Relaxed structures: P63/mmc Mg(0001) on Pm-3m ZrRh3(111)

3 cells of Mg(0001) on 1 of ZrRh3(111), with [01-10] along [10-1]; the film is strained by +1.9% and +1.9% in the plane and −0.9% along its normal. The learned potential PET-MAD placed the film on the substrate, for up to three pairs of terminations. DFT then relaxed up to 6 Å on each side of the interface, with the rest of the substrate held and the rest of the film rigid, and the same atoms of each slab alone.

The interface (Mg15Rh18Zr6), relaxed in r2SCAN+rVV10:
39
Lattice="5.5464 0 0 -2.7732 4.8034 0 0 0 38.4" pbc="T T F"
Rh 0.003 1.613 7.286
Zr 2.776 1.602 7.308
Rh -1.376 3.999 7.283
Rh 1.379 4.001 7.283
Rh 1.391 0.806 9.485
Rh 4.155 0.804 9.486
Zr -0.004 3.205 9.488
Rh 2.773 3.197 9.486
Zr 0 0 11.746
Rh 2.773 0 11.746
Rh -1.387 2.402 11.746
Rh 1.387 2.402 11.746
Rh 0.013 1.61 14.01
Zr 2.786 1.601 13.964
Rh -1.369 3.999 14.011
Rh 1.381 3.993 14.01
Rh 4.167 0.786 16.227
Rh 2.775 3.197 16.227
Rh 1.432 0.815 16.26
Zr -0.006 3.187 16.349
Zr 0.086 0.037 18.318
Rh 4.035 2.318 18.46
Rh 1.368 2.436 18.64
Rh 0.029 4.761 18.654
Mg -0.637 2.884 20.741
Mg 2.118 1.232 20.827
Mg 1.867 4.302 21.009
Mg 0.156 1.214 23.433
Mg 2.942 2.78 23.472
Mg 0.113 4.394 23.509
Mg 1.973 1.172 26.038
Mg -0.8 2.773 26.038
Mg 1.973 4.374 26.038
Mg 0.125 1.169 28.611
Mg 2.898 2.77 28.611
Mg 0.125 4.371 28.611
Mg 1.974 1.172 31.202
Mg -0.799 2.773 31.202
Mg 1.974 4.374 31.202

The strained slab of P63/mmc Mg(0001) alone (Mg15), relaxed in r2SCAN+rVV10:
15
Lattice="5.5464 0 0 -2.7732 4.8034 0 0 0 24" pbc="T T F"
Mg 1.992 1.192 6.84
Mg -0.781 2.794 6.839
Mg 1.992 4.394 6.839
Mg 0.14 1.19 9.427
Mg 2.913 2.791 9.429
Mg 0.139 4.392 9.428
Mg 1.992 1.192 11.997
Mg -0.781 2.794 11.997
Mg 1.992 4.395 11.997
Mg 0.143 1.189 14.57
Mg 2.917 2.79 14.57
Mg 0.143 4.391 14.57
Mg 1.993 1.192 17.161
Mg -0.781 2.793 17.161
Mg 1.993 4.394 17.161
